Relaxed structures: Pnnm CrB4(100) on I4/mmm SrGa4(112)

5 cells of CrB4(100) on 2 of SrGa4(112), with [01-1] along [11-1]; the film is strained by +1.4% and −2.3% in the plane and +0.3% along its normal. The learned potential PET-MAD placed the film on the substrate, for up to three pairs of terminations. DFT then relaxed up to 6 Å on each side of the interface, with the rest of the substrate held and the rest of the film rigid, and the same atoms of each slab alone.

The interface (100 B, 25 Cr, 40 Ga and 10 Sr atoms), relaxed in r2SCAN+rVV10:
175
Lattice="6.1659 0 0 0 12.4598 0 0 0 38.4" pbc="T T F"
Ga 1.331 3.114 7.337
Ga 1.331 9.344 7.337
Sr 0.036 0 7.713
Ga 3.107 1.347 7.738
Ga 3.106 4.88 7.734
Sr 0.036 6.23 7.713
Ga 3.107 7.577 7.738
Ga 3.106 11.11 7.734
Ga 5.002 3.116 8.107
Ga 5.002 9.346 8.107
Ga 2.545 6.225 9.963
Ga 2.545 12.455 9.963
Ga 4.502 1.644 10.39
Ga 4.503 4.585 10.392
Ga 4.502 7.874 10.39
Ga 4.503 10.815 10.392
Sr 1.429 3.112 10.562
Sr 1.429 9.342 10.562
Ga 0.278 -0.001 11.063
Ga 0.278 6.229 11.063
Ga 4.097 3.115 12.542
Ga 4.097 9.345 12.542
Sr 3.019 0 13.174
Ga 6.102 1.558 13.174
Ga 6.102 4.672 13.174
Sr 3.019 6.23 13.174
Ga 6.102 7.787 13.174
Ga 6.102 10.902 13.174
Ga 1.94 3.115 13.805
Ga 1.94 9.345 13.805
Ga 5.646 0.091 15.281
Ga 5.705 6.161 15.287
Ga 1.524 7.762 15.808
Sr 4.618 9.387 15.767
Ga 1.442 10.934 15.838
Sr 4.452 3.126 15.966
Ga 1.429 4.541 16.011
Ga 1.37 1.667 16.065
Ga 3.394 0.024 16.365
Ga 3.5 6.191 16.413
Ga 1.205 9.336 17.83
Ga 2.935 10.976 18.335
Ga 0.805 3.251 18.366
Ga 3.718 7.902 18.352
Ga 4.317 5.248 18.641
Ga 2.503 1.146 18.716
Sr 5.638 12.139 18.764
Sr 1.166 6.473 18.879
Ga 4.418 2.537 19.422
Ga 5.676 9.056 19.538
Cr 3.23 9.352 20.37
Cr 0.811 1.907 20.464
Cr 5.752 4.34 20.457
Cr 4.469 6.862 20.479
Cr 2.083 11.817 20.467
B 3.753 0.262 21.31
B 2.552 2.712 21.346
B 1.307 5.207 21.347
B 0.032 7.738 21.311
B 5 10.212 21.294
B 5.33 1.073 21.369
B 4.131 3.536 21.434
B 2.869 5.999 21.371
B 1.607 8.528 21.383
B 0.411 10.994 21.382
B 5.967 6.034 21.643
B 2.241 1.03 21.718
B 1.055 3.534 21.678
B 3.491 11.003 21.686
B 0.669 0.242 21.817
B 3.113 7.719 21.843
B 4.661 8.516 21.773
B 4.412 5.244 21.918
B 1.919 10.21 21.876
B 5.673 2.758 21.974
Cr 3.873 1.852 22.826
Cr 2.638 4.342 22.8
Cr 1.394 6.846 22.789
Cr 0.153 9.331 22.825
Cr 5.103 11.818 22.779
B 2.096 0.96 23.598
B 0.835 3.441 23.572
B 5.771 5.939 23.57
B 4.55 8.444 23.609
B 3.318 10.917 23.578
B 0.553 0.183 23.751
B 5.473 2.667 23.799
B 4.245 5.163 23.77
B 3.009 7.656 23.762
B 1.783 10.14 23.761
B 3.63 0.166 24.091
B 2.386 2.668 24.091
B 1.151 5.159 24.082
B 6.087 7.647 24.091
B 4.859 10.15 24.101
B 2.687 5.936 24.348
B 0.23 10.924 24.346
B 5.163 0.944 24.351
B 3.918 3.445 24.363
B 1.455 8.427 24.352
Cr 0.796 1.861 25.142
Cr 5.729 4.353 25.142
Cr 4.496 6.845 25.142
Cr 3.263 9.337 25.142
Cr 2.029 11.829 25.142
B 3.852 0.288 25.912
B 2.619 2.78 25.912
B 1.386 5.272 25.912
B 0.153 7.764 25.912
B 5.085 10.256 25.912
B 5.385 1.072 26.193
B 4.152 3.564 26.193
B 2.919 6.056 26.193
B 1.686 8.548 26.193
B 0.452 11.04 26.193
B 2.302 1.071 26.451
B 1.069 3.563 26.451
B 6.002 6.055 26.451
B 4.768 8.547 26.451
B 3.535 11.039 26.451
B 0.77 0.287 26.733
B 5.702 2.779 26.733
B 4.469 5.271 26.733
B 3.236 7.763 26.733
B 2.003 10.255 26.733
Cr 3.88 1.864 27.502
Cr 2.647 4.356 27.502
Cr 1.414 6.848 27.502
Cr 0.18 9.34 27.502
Cr 5.113 11.832 27.502
B 2.065 0.951 28.247
B 0.832 3.443 28.247
B 5.764 5.935 28.247
B 4.531 8.427 28.247
B 3.298 10.919 28.247
B 0.517 0.164 28.55
B 5.45 2.656 28.55
B 4.217 5.148 28.55
B 2.983 7.64 28.55
B 1.75 10.132 28.55
B 3.612 0.175 28.791
B 2.379 2.667 28.791
B 1.146 5.159 28.791
B 6.079 7.651 28.791
B 4.846 10.143 28.791
B 5.125 0.935 29.125
B 3.892 3.427 29.125
B 2.658 5.919 29.125
B 1.425 8.411 29.125
B 0.192 10.903 29.125
Cr 0.809 1.866 29.889
Cr 5.742 4.358 29.889
Cr 4.509 6.85 29.889
Cr 3.275 9.342 29.889
Cr 2.042 11.834 29.889
B 3.895 0.309 30.64
B 2.662 2.801 30.64
B 1.429 5.293 30.64
B 0.196 7.785 30.64
B 5.128 10.276 30.64
B 2.418 1.121 30.894
B 1.185 3.613 30.894
B 6.118 6.105 30.894
B 4.884 8.597 30.894
B 3.651 11.089 30.894
B 5.381 1.066 31.04
B 4.147 3.558 31.04
B 2.914 6.05 31.04
B 1.681 8.542 31.04
B 0.448 11.034 31.04
B 0.682 0.246 31.146
B 5.615 2.738 31.146
B 4.381 5.23 31.146
B 3.148 7.722 31.146
B 1.915 10.214 31.146

The strained slab of Pnnm CrB4(100) alone (100 B and 25 Cr atoms), relaxed in r2SCAN+rVV10:
125
Lattice="6.1659 0 0 0 12.4598 0 0 0 24" pbc="T T F"
Cr 0.762 1.806 6.662
Cr 5.695 4.298 6.662
Cr 4.461 6.79 6.661
Cr 3.228 9.282 6.662
Cr 1.995 11.774 6.662
B 3.772 0.207 7.47
B 2.539 2.699 7.47
B 1.305 5.191 7.47
B 0.072 7.683 7.47
B 5.005 10.175 7.47
B 5.309 0.986 7.569
B 4.076 3.478 7.569
B 2.843 5.97 7.569
B 1.61 8.461 7.569
B 0.376 10.954 7.569
B 2.263 1.007 7.814
B 1.03 3.499 7.814
B 5.963 5.991 7.814
B 4.73 8.482 7.814
B 3.497 10.975 7.814
B 0.677 0.202 8.083
B 5.609 2.694 8.083
B 4.376 5.186 8.083
B 3.143 7.677 8.083
B 1.91 10.169 8.083
Cr 3.841 1.801 9.016
Cr 2.608 4.293 9.016
Cr 1.375 6.785 9.016
Cr 0.141 9.277 9.016
Cr 5.074 11.769 9.016
B 2.056 0.903 9.761
B 0.823 3.395 9.761
B 5.756 5.887 9.761
B 4.522 8.379 9.761
B 3.289 10.871 9.761
B 0.519 0.123 9.957
B 5.451 2.615 9.957
B 4.218 5.107 9.957
B 2.985 7.599 9.957
B 1.752 10.091 9.957
B 3.592 0.119 10.27
B 2.358 2.611 10.27
B 1.125 5.103 10.27
B 6.058 7.594 10.27
B 4.825 10.086 10.27
B 5.131 0.898 10.546
B 3.898 3.389 10.546
B 2.664 5.881 10.546
B 1.431 8.373 10.546
B 0.198 10.865 10.546
Cr 0.772 1.808 11.331
Cr 5.705 4.3 11.331
Cr 4.472 6.792 11.331
Cr 3.239 9.284 11.331
Cr 2.006 11.776 11.331
B 3.828 0.235 12.1
B 2.595 2.727 12.1
B 1.362 5.219 12.1
B 0.129 7.711 12.1
B 5.062 10.203 12.1
B 5.361 1.019 12.382
B 4.128 3.511 12.382
B 2.895 6.003 12.382
B 1.662 8.495 12.382
B 0.428 10.987 12.382
B 2.278 1.018 12.64
B 1.045 3.51 12.64
B 5.978 6.002 12.64
B 4.745 8.494 12.64
B 3.511 10.986 12.64
B 0.746 0.235 12.921
B 5.678 2.726 12.921
B 4.445 5.218 12.921
B 3.212 7.71 12.921
B 1.979 10.202 12.921
Cr 3.856 1.811 13.69
Cr 2.623 4.303 13.69
Cr 1.39 6.795 13.69
Cr 0.157 9.287 13.69
Cr 5.09 11.779 13.69
B 2.041 0.898 14.435
B 0.808 3.39 14.435
B 5.741 5.882 14.435
B 4.508 8.374 14.435
B 3.274 10.866 14.435
B 0.493 0.111 14.739
B 5.426 2.603 14.739
B 4.193 5.095 14.739
B 2.96 7.587 14.739
B 1.726 10.079 14.739
B 3.589 0.122 14.979
B 2.356 2.614 14.979
B 1.122 5.106 14.979
B 6.055 7.598 14.979
B 4.822 10.09 14.979
B 5.101 0.882 15.314
B 3.868 3.374 15.314
B 2.635 5.866 15.314
B 1.401 8.358 15.314
B 0.168 10.85 15.314
Cr 0.785 1.813 16.078
Cr 5.718 4.305 16.078
Cr 4.485 6.797 16.078
Cr 3.252 9.289 16.078
Cr 2.018 11.781 16.078
B 3.872 0.256 16.829
B 2.638 2.748 16.829
B 1.405 5.239 16.829
B 0.172 7.732 16.829
B 5.105 10.223 16.829
B 2.394 1.068 17.083
B 1.161 3.56 17.083
B 6.094 6.052 17.083
B 4.861 8.544 17.083
B 3.627 11.036 17.083
B 5.357 1.013 17.229
B 4.124 3.505 17.229
B 2.89 5.997 17.229
B 1.657 8.489 17.229
B 0.424 10.981 17.229
B 0.658 0.193 17.335
B 5.591 2.685 17.335
B 4.358 5.177 17.335
B 3.124 7.669 17.335
B 1.891 10.161 17.335

The interface (100 B, 25 Cr, 40 Ga and 10 Sr atoms), relaxed in r2SCAN+rVV10:
175
Lattice="6.1659 0 0 0 12.4598 0 0 0 38.4" pbc="T T F"
Ga 1.331 3.114 7.069
Ga 1.331 9.344 7.069
Sr 0.036 0 7.446
Sr 0.036 6.23 7.446
Ga 3.107 1.347 7.471
Ga 3.106 4.88 7.466
Ga 3.107 7.577 7.471
Ga 3.106 11.11 7.466
Ga 5.002 3.116 7.84
Ga 5.002 9.346 7.84
Ga 2.545 6.225 9.695
Ga 2.545 12.455 9.695
Ga 4.502 1.644 10.123
Ga 4.503 4.585 10.124
Ga 4.502 7.874 10.123
Ga 4.503 10.815 10.124
Sr 1.429 3.112 10.294
Sr 1.429 9.342 10.294
Ga 0.278 -0.001 10.796
Ga 0.278 6.229 10.796
Ga 4.097 3.115 12.275
Ga 4.097 9.345 12.275
Sr 3.019 0 12.906
Ga 6.102 1.558 12.906
Ga 6.102 4.672 12.906
Sr 3.019 6.23 12.906
Ga 6.102 7.787 12.906
Ga 6.102 10.902 12.906
Ga 1.94 3.115 13.537
Ga 1.94 9.345 13.537
Ga 5.622 6.207 15.005
Ga 5.624 12.452 14.964
Ga 1.538 1.524 15.53
Ga 1.452 7.722 15.493
Ga 1.533 10.937 15.547
Sr 4.569 3.132 15.583
Ga 1.534 4.728 15.616
Sr 4.568 9.36 15.656
Ga 3.477 0.037 16.404
Ga 3.498 6.381 16.357
Ga 1.079 9.293 17.491
Ga 1.337 3.036 17.575
Sr 0.162 12.394 18.056
Ga 3.313 4.748 18.315
Ga 3.055 8.003 18.419
Ga 3.054 10.844 18.422
Sr 0.184 6.297 18.459
Ga 5.275 3.148 18.596
Ga 5.21 9.351 19.252
Ga 2.602 1.816 19.454
B 3.232 5.161 20.445
B 2.027 7.607 20.418
B 2.313 10.926 20.545
B 5.694 0.21 20.598
B 4.403 2.652 20.562
B 0.736 10.126 20.574
B 1.015 0.95 20.674
B 5.952 3.424 20.686
B 4.744 5.896 20.743
B 3.566 8.397 20.668
B 0.49 8.357 20.816
B 5.355 10.98 20.815
B 4.148 0.903 20.889
B 2.844 3.514 20.947
B 1.675 5.899 20.881
B 0.129 5.126 21.144
B 5.103 7.578 21.143
B 2.611 0.125 21.202
B 1.32 2.701 21.226
B 3.823 10.167 21.192
Cr 2.048 9.21 21.917
Cr 5.707 1.752 22.02
Cr 4.462 4.229 22.011
Cr 3.249 6.72 21.963
Cr 0.822 11.709 21.964
B 1.42 5.794 22.734
B 0.194 8.277 22.708
B 5.115 10.781 22.726
B 3.881 0.82 22.76
B 2.632 3.314 22.765
B 2.35 0.041 23.05
B 6.051 5.021 23.032
B 4.821 7.514 23.035
B 3.59 10.003 23.028
B 1.107 2.526 23.065
B 5.43 0.029 23.285
B 4.19 2.535 23.304
B 2.962 5.025 23.305
B 1.74 7.509 23.277
B 0.511 10 23.267
B 0.794 0.807 23.593
B 5.723 3.312 23.597
B 4.498 5.795 23.584
B 3.27 8.291 23.566
B 2.038 10.777 23.573
Cr 2.617 1.727 24.334
Cr 1.382 4.231 24.331
Cr 0.154 6.719 24.312
Cr 5.091 9.203 24.306
Cr 3.855 11.691 24.317
B 5.678 0.156 25.109
B 4.445 2.648 25.109
B 3.212 5.14 25.109
B 1.979 7.632 25.109
B 0.746 10.124 25.109
B 1.045 0.94 25.39
B 5.978 3.432 25.39
B 4.745 5.924 25.39
B 3.512 8.416 25.39
B 2.278 10.908 25.39
B 4.128 0.939 25.649
B 2.895 3.431 25.649
B 1.662 5.923 25.649
B 0.429 8.415 25.649
B 5.361 10.907 25.649
B 2.596 0.156 25.93
B 1.362 2.648 25.93
B 0.129 5.139 25.93
B 5.062 7.631 25.93
B 3.829 10.123 25.93
Cr 5.705 1.73 26.698
Cr 4.472 4.222 26.698
Cr 3.239 6.714 26.698
Cr 2.006 9.206 26.698
Cr 0.773 11.698 26.698
B 3.905 0.823 27.475
B 2.672 3.315 27.475
B 1.439 5.807 27.475
B 0.206 8.299 27.475
B 5.139 10.791 27.475
B 2.361 0.04 27.737
B 1.128 2.532 27.737
B 6.06 5.024 27.737
B 4.827 7.516 27.737
B 3.594 10.008 27.737
B 5.46 0.05 28.066
B 4.227 2.542 28.066
B 2.994 5.034 28.066
B 1.761 7.526 28.066
B 0.528 10.018 28.066
B 0.828 0.826 28.222
B 5.761 3.318 28.222
B 4.528 5.81 28.222
B 3.295 8.302 28.222
B 2.061 10.794 28.222
Cr 2.6 1.719 29.026
Cr 1.367 4.211 29.026
Cr 0.134 6.703 29.026
Cr 5.067 9.195 29.026
Cr 3.833 11.687 29.026
B 5.577 0.103 29.957
B 4.344 2.595 29.957
B 3.111 5.087 29.957
B 1.878 7.579 29.957
B 0.645 10.07 29.957
B 1.012 0.92 30.19
B 5.945 3.412 30.19
B 4.711 5.904 30.19
B 3.478 8.396 30.19
B 2.245 10.887 30.19
B 4.059 0.896 30.424
B 2.826 3.388 30.424
B 1.593 5.88 30.424
B 0.36 8.372 30.424
B 5.292 10.864 30.424
B 2.511 0.115 30.518
B 1.278 2.607 30.518
B 0.045 5.099 30.518
B 4.977 7.591 30.518
B 3.744 10.083 30.518
Cr 5.689 1.722 31.362
Cr 4.456 4.214 31.362
Cr 3.222 6.706 31.362
Cr 1.989 9.198 31.362
Cr 0.756 11.69 31.362

The strained slab of Pnnm CrB4(100) alone (100 B and 25 Cr atoms), relaxed in r2SCAN+rVV10:
125
Lattice="6.1659 0 0 0 12.4598 0 0 0 24" pbc="T T F"
B 5.564 0.094 6.677
B 4.124 0.929 6.729
B 4.331 2.586 6.677
B 2.89 3.421 6.729
B 3.097 5.077 6.677
B 1.657 5.913 6.729
B 1.865 7.57 6.677
B 0.424 8.405 6.728
B 0.631 10.061 6.677
B 5.357 10.897 6.728
B 1.232 1.016 6.979
B 6.165 3.508 6.978
B 4.932 6 6.979
B 3.698 8.492 6.978
B 2.466 10.984 6.979
B 2.683 0.188 7.205
B 1.45 2.68 7.204
B 0.217 5.171 7.205
B 5.149 7.664 7.205
B 3.916 10.155 7.204
Cr 5.735 1.736 7.872
Cr 4.502 4.228 7.872
Cr 3.269 6.72 7.872
Cr 2.035 9.212 7.872
Cr 0.802 11.704 7.872
B 3.877 0.8 8.709
B 2.643 3.291 8.708
B 1.41 5.784 8.709
B 0.177 8.275 8.709
B 5.11 10.767 8.709
B 2.37 0.041 9.024
B 1.137 2.533 9.024
B 6.069 5.025 9.024
B 4.836 7.517 9.024
B 3.603 10.009 9.024
B 5.43 0.025 9.241
B 4.197 2.517 9.241
B 2.963 5.009 9.241
B 1.73 7.501 9.241
B 0.497 9.993 9.241
B 0.808 0.81 9.547
B 5.741 3.302 9.547
B 4.508 5.794 9.547
B 3.275 8.286 9.547
B 2.042 10.777 9.547
Cr 2.627 1.725 10.293
Cr 1.394 4.217 10.293
Cr 0.16 6.709 10.293
Cr 5.093 9.201 10.293
Cr 3.86 11.693 10.293
B 5.687 0.152 11.08
B 4.454 2.644 11.08
B 3.221 5.136 11.08
B 1.988 7.628 11.08
B 0.755 10.12 11.08
B 1.054 0.936 11.361
B 5.987 3.428 11.361
B 4.754 5.92 11.361
B 3.521 8.412 11.361
B 2.288 10.904 11.361
B 4.137 0.935 11.62
B 2.904 3.427 11.62
B 1.671 5.919 11.62
B 0.438 8.411 11.62
B 5.37 10.903 11.62
B 2.605 0.152 11.901
B 1.371 2.644 11.901
B 0.138 5.136 11.901
B 5.071 7.628 11.901
B 3.838 10.119 11.901
Cr 5.714 1.726 12.669
Cr 4.481 4.218 12.669
Cr 3.248 6.71 12.669
Cr 2.015 9.202 12.669
Cr 0.782 11.694 12.669
B 3.915 0.819 13.446
B 2.681 3.311 13.446
B 1.448 5.803 13.446
B 0.215 8.295 13.446
B 5.148 10.787 13.446
B 2.37 0.036 13.708
B 1.137 2.528 13.708
B 6.069 5.02 13.708
B 4.836 7.512 13.708
B 3.603 10.004 13.708
B 5.469 0.046 14.037
B 4.236 2.538 14.037
B 3.003 5.03 14.037
B 1.77 7.522 14.037
B 0.537 10.014 14.037
B 0.837 0.822 14.193
B 5.77 3.314 14.193
B 4.537 5.806 14.193
B 3.304 8.298 14.193
B 2.07 10.79 14.193
Cr 2.609 1.715 14.997
Cr 1.376 4.207 14.997
Cr 0.143 6.699 14.997
Cr 5.076 9.191 14.997
Cr 3.842 11.683 14.997
B 5.586 0.099 15.928
B 4.353 2.591 15.928
B 3.12 5.082 15.928
B 1.887 7.574 15.928
B 0.654 10.066 15.928
B 1.021 0.916 16.161
B 5.954 3.408 16.161
B 4.72 5.9 16.161
B 3.487 8.392 16.161
B 2.254 10.883 16.161
B 4.068 0.892 16.395
B 2.835 3.384 16.395
B 1.602 5.876 16.395
B 0.369 8.368 16.395
B 5.301 10.86 16.395
B 2.52 0.111 16.489
B 1.287 2.603 16.489
B 0.054 5.095 16.489
B 4.986 7.587 16.489
B 3.753 10.079 16.489
Cr 5.698 1.718 17.333
Cr 4.465 4.21 17.333
Cr 3.232 6.702 17.333
Cr 1.998 9.194 17.333
Cr 0.765 11.686 17.333

The interface (100 B, 25 Cr, 40 Ga and 10 Sr atoms), relaxed in r2SCAN+rVV10:
175
Lattice="6.1659 0 0 0 12.4598 0 0 0 38.4" pbc="T T F"
Ga 1.331 3.114 6.966
Ga 1.331 9.344 6.966
Sr 0.036 0 7.343
Sr 0.036 6.23 7.343
Ga 3.107 1.347 7.368
Ga 3.106 4.88 7.364
Ga 3.107 7.577 7.368
Ga 3.106 11.11 7.364
Ga 5.002 3.116 7.737
Ga 5.002 9.346 7.737
Ga 2.545 6.225 9.592
Ga 2.545 12.455 9.592
Ga 4.502 1.644 10.02
Ga 4.503 4.585 10.021
Ga 4.502 7.874 10.02
Ga 4.503 10.815 10.021
Sr 1.429 3.112 10.192
Sr 1.429 9.342 10.192
Ga 0.278 -0.001 10.693
Ga 0.278 6.229 10.693
Ga 4.097 3.115 12.172
Ga 4.097 9.345 12.172
Sr 3.019 0 12.803
Ga 6.102 1.558 12.803
Ga 6.102 4.672 12.803
Sr 3.019 6.23 12.803
Ga 6.102 7.787 12.803
Ga 6.102 10.902 12.803
Ga 1.94 3.115 13.434
Ga 1.94 9.345 13.434
Ga 5.631 0.005 14.883
Ga 5.661 6.147 14.877
Ga 1.501 7.748 15.402
Sr 4.624 9.332 15.465
Ga 1.487 10.888 15.517
Ga 1.411 1.599 15.557
Sr 4.53 3.092 15.561
Ga 1.531 4.579 15.586
Ga 3.439 0.061 16.115
Ga 3.466 6.218 16.175
Ga 1.207 9.218 17.545
Ga 1.019 3.112 17.716
Sr 0.171 6.17 18.019
Ga 3.21 10.859 18.025
Ga 3.156 7.73 18.225
Sr 6.031 12.348 18.296
Ga 2.881 1.454 18.362
Ga 5.264 9.341 18.74
Ga 4.783 2.898 19.028
Ga 3.048 5.195 19.667
B 0.388 3.658 19.958
B 2.664 11.148 20.019
B 1.599 1.167 20.089
B 3.873 8.617 20.115
B 5.104 4.5 20.539
B 5.197 6.177 20.501
B 0.186 1.992 20.582
B 3.779 7.073 20.691
B 2.543 9.569 20.7
B 1.391 11.993 20.701
Cr 4.413 10.429 21.109
Cr 3.232 0.493 21.166
Cr 2.013 2.982 21.183
Cr 0.831 5.433 21.155
Cr 5.673 8.011 21.188
B 5.185 1.444 21.95
B 0.243 11.447 21.949
B 3.928 3.929 22.017
B 2.679 6.466 22.006
B 1.45 8.957 21.958
B 0.512 2.221 22.292
B 5.44 4.698 22.281
B 3.63 2.223 22.39
B 2.389 4.727 22.435
B 1.138 7.24 22.404
B 4.208 7.225 22.376
B 2.98 9.719 22.361
B 6.064 9.741 22.412
B 1.762 12.219 22.355
B 4.851 12.197 22.377
B 2.083 1.471 22.807
B 0.845 3.942 22.781
B 5.785 6.435 22.786
B 4.538 8.951 22.813
B 3.315 11.439 22.814
Cr 0.222 0.526 23.603
Cr 5.161 3.012 23.592
Cr 3.93 5.503 23.604
Cr 2.681 8.013 23.612
Cr 1.451 10.504 23.606
B 3.333 2.097 24.306
B 2.106 4.592 24.324
B 0.867 7.084 24.314
B 5.791 9.584 24.307
B 4.561 12.067 24.297
B 1.809 1.332 24.622
B 0.58 3.82 24.612
B 5.513 6.308 24.624
B 4.273 8.809 24.634
B 3.042 11.301 24.631
B 4.878 1.321 24.864
B 3.651 3.808 24.87
B 2.414 6.307 24.873
B 1.174 8.804 24.871
B 6.107 11.296 24.87
B 0.249 2.099 25.164
B 5.181 4.591 25.164
B 3.948 7.083 25.164
B 2.715 9.575 25.164
B 1.482 12.067 25.164
Cr 3.302 0.526 25.931
Cr 2.068 3.018 25.931
Cr 0.835 5.51 25.931
Cr 5.768 8.002 25.931
Cr 4.535 10.494 25.931
B 5.124 1.445 26.7
B 3.891 3.937 26.7
B 2.658 6.429 26.7
B 1.425 8.921 26.7
B 0.192 11.413 26.7
B 0.491 2.229 26.982
B 5.424 4.721 26.982
B 4.191 7.213 26.982
B 2.958 9.705 26.982
B 1.724 12.197 26.982
B 3.565 2.217 27.239
B 2.332 4.709 27.239
B 1.098 7.201 27.239
B 6.031 9.693 27.239
B 4.798 12.185 27.239
B 2.049 1.455 27.558
B 0.816 3.947 27.558
B 5.748 6.439 27.558
B 4.515 8.931 27.558
B 3.282 11.423 27.558
Cr 0.215 0.529 28.264
Cr 5.148 3.021 28.264
Cr 3.915 5.513 28.264
Cr 2.682 8.005 28.264
Cr 1.449 10.497 28.264
B 3.284 2.083 29.066
B 2.051 4.575 29.066
B 0.818 7.067 29.066
B 5.75 9.559 29.066
B 4.517 12.051 29.066
B 1.744 1.301 29.493
B 0.511 3.793 29.493
B 5.444 6.285 29.493
B 4.21 8.777 29.493
B 2.977 11.269 29.493
B 4.859 1.319 29.551
B 3.626 3.811 29.551
B 2.393 6.303 29.551
B 1.159 8.795 29.551
B 6.092 11.287 29.551
B 0.228 2.093 29.983
B 5.16 4.585 29.983
B 3.927 7.077 29.983
B 2.694 9.569 29.983
B 1.461 12.061 29.983
Cr 3.356 0.56 30.704
Cr 2.123 3.052 30.704
Cr 0.889 5.544 30.704
Cr 5.822 8.036 30.704
Cr 4.589 10.528 30.704
B 5.275 1.519 31.252
B 4.042 4.011 31.252
B 2.809 6.503 31.252
B 1.575 8.995 31.252
B 0.342 11.487 31.252
B 3.867 2.37 31.559
B 2.634 4.862 31.559
B 1.401 7.354 31.559
B 0.168 9.846 31.559
B 5.101 12.338 31.559

The strained slab of Pnnm CrB4(100) alone (100 B and 25 Cr atoms), relaxed in r2SCAN+rVV10:
125
Lattice="6.1659 0 0 0 12.4598 0 0 0 25.6" pbc="T T F"
B 1.489 1.361 7.179
B 0.257 3.852 7.179
B 5.188 6.341 7.18
B 3.955 8.835 7.18
B 2.719 11.328 7.181
B 0.095 2.22 7.516
B 5.029 4.708 7.515
B 3.795 7.203 7.513
B 2.56 9.695 7.514
B 1.325 12.19 7.516
Cr 3.202 0.663 8.073
Cr 1.971 3.155 8.071
Cr 0.738 5.646 8.072
Cr 5.67 8.137 8.073
Cr 4.435 10.631 8.073
B 5.134 1.641 8.841
B 3.901 4.133 8.841
B 2.668 6.624 8.842
B 1.433 9.117 8.842
B 0.2 11.608 8.843
B 0.479 2.404 9.226
B 5.411 4.896 9.225
B 4.176 7.387 9.224
B 2.943 9.879 9.224
B 1.71 12.371 9.226
B 3.597 2.425 9.296
B 2.364 4.916 9.295
B 1.131 7.407 9.295
B 6.063 9.899 9.297
B 4.83 12.392 9.296
B 2.059 1.643 9.705
B 0.827 4.134 9.704
B 5.759 6.625 9.704
B 4.525 9.118 9.705
B 3.292 11.61 9.705
Cr 0.203 0.711 10.487
Cr 5.137 3.201 10.486
Cr 3.904 5.692 10.487
Cr 2.67 8.184 10.487
Cr 1.436 10.677 10.488
B 3.312 2.281 11.206
B 2.079 4.772 11.206
B 0.845 7.265 11.207
B 5.777 9.757 11.207
B 4.545 12.249 11.207
B 1.79 1.51 11.52
B 0.557 4.002 11.52
B 5.49 6.494 11.52
B 4.256 8.985 11.52
B 3.023 11.478 11.52
B 4.859 1.503 11.761
B 3.626 3.995 11.761
B 2.393 6.487 11.761
B 1.159 8.979 11.762
B 6.092 11.471 11.762
B 0.229 2.279 12.054
B 5.162 4.771 12.054
B 3.928 7.263 12.054
B 2.695 9.755 12.054
B 1.462 12.247 12.054
Cr 3.282 0.706 12.82
Cr 2.049 3.198 12.82
Cr 0.815 5.69 12.82
Cr 5.748 8.182 12.82
Cr 4.515 10.674 12.82
B 5.105 1.625 13.59
B 3.871 4.117 13.59
B 2.638 6.609 13.59
B 1.405 9.101 13.59
B 0.172 11.593 13.59
B 0.471 2.409 13.871
B 5.404 4.901 13.871
B 4.171 7.393 13.871
B 2.938 9.885 13.871
B 1.705 12.377 13.871
B 3.545 2.397 14.129
B 2.312 4.889 14.129
B 1.079 7.381 14.129
B 6.011 9.873 14.129
B 4.778 12.364 14.129
B 2.029 1.635 14.447
B 0.796 4.127 14.447
B 5.729 6.619 14.447
B 4.495 9.111 14.447
B 3.262 11.603 14.447
Cr 0.196 0.709 15.154
Cr 5.128 3.201 15.154
Cr 3.895 5.693 15.154
Cr 2.662 8.185 15.154
Cr 1.429 10.677 15.154
B 3.264 2.263 15.956
B 2.031 4.755 15.956
B 0.798 7.247 15.956
B 5.731 9.739 15.956
B 4.497 12.231 15.956
B 1.724 1.481 16.383
B 4.839 1.499 16.441
B 0.491 3.973 16.383
B 3.606 3.991 16.441
B 2.373 6.483 16.441
B 5.424 6.465 16.383
B 1.14 8.975 16.441
B 4.191 8.957 16.383
B 2.957 11.449 16.383
B 6.072 11.467 16.441
B 0.208 2.273 16.873
B 5.141 4.765 16.873
B 3.907 7.257 16.873
B 2.674 9.749 16.873
B 1.441 12.241 16.873
Cr 3.336 0.74 17.594
Cr 2.103 3.232 17.594
Cr 0.87 5.724 17.594
Cr 5.802 8.216 17.594
Cr 4.569 10.708 17.594
B 5.255 1.699 18.142
B 4.022 4.191 18.142
B 2.789 6.683 18.142
B 1.556 9.175 18.142
B 0.322 11.667 18.142
B 5.081 0.058 18.449
B 3.848 2.55 18.449
B 2.614 5.042 18.449
B 1.381 7.534 18.449
B 0.148 10.026 18.449
